Relaxed structures from a DFT study of gaseous RhCp(CO)(N2); name: carbonyl(cyclopentadienyl)(dinitrogen)rhodium

They can include metastable forms and fragments. An ion may have rearranged or come apart. Learned potentials proposed many of the starting structures.

The neutral form of RhCp(CO)(N2) (6 C, 5 H, 2 N, 1 O and 1 Rh atoms, singlet), relaxed in ωB97X-D3(BJ):
15
pbc="F F F"
Rh -0.188 0.544 -0.589
C 1.145 -1.049 -0.004
C 1.273 -0.076 1.055
C 0.002 0.056 1.639
C -0.891 -0.916 1.028
C -0.169 -1.645 0.068
H 1.959 -1.397 -0.64
H 2.168 0.492 1.303
H -0.271 0.744 2.439
H -1.935 -1.068 1.3
H -0.542 -2.458 -0.552
C 0.494 0.963 -2.262
O 0.933 1.205 -3.294
N -1.593 1.923 -0.72
N -2.384 2.681 -0.77

The cation of RhCp(CO)(N2) (6 C, 5 H, 2 N, 1 O and 1 Rh atoms, charge +1, doublet), relaxed in ωB97X-D3(BJ):
15
pbc="F F F"
Rh -0.279 0.412 -0.614
C 1.044 -1.194 -0.099
C 1.309 -0.1 0.817
C 0.136 0.125 1.569
C -0.864 -0.81 1.113
C -0.271 -1.685 0.159
H 1.765 -1.628 -0.794
H 2.245 0.454 0.897
H -0.008 0.901 2.322
H -1.883 -0.883 1.496
H -0.762 -2.513 -0.354
C 0.769 1.184 -2.083
O 1.439 1.594 -2.891
N -1.897 1.729 -0.75
N -2.745 2.413 -0.788

The anion of RhCp(CO)(N2) (6 C, 5 H, 2 N, 1 O and 1 Rh atoms, charge -1, doublet), relaxed in ωB97X-D3(BJ):
15
pbc="F F F"
Rh 0.079 -0.589 -1.123
C 0.519 -1.9 0.778
C 1.454 -0.819 0.805
C 0.707 0.386 0.924
C -0.682 0.046 1.007
C -0.797 -1.372 0.944
H 0.774 -2.958 0.691
H 2.539 -0.902 0.732
H 1.122 1.395 0.964
H -1.507 0.749 1.125
H -1.722 -1.948 0.996
C -0.28 0.353 -2.616
O -0.521 0.997 -3.571
N -1.372 3.152 -0.805
N -0.314 3.409 -0.85
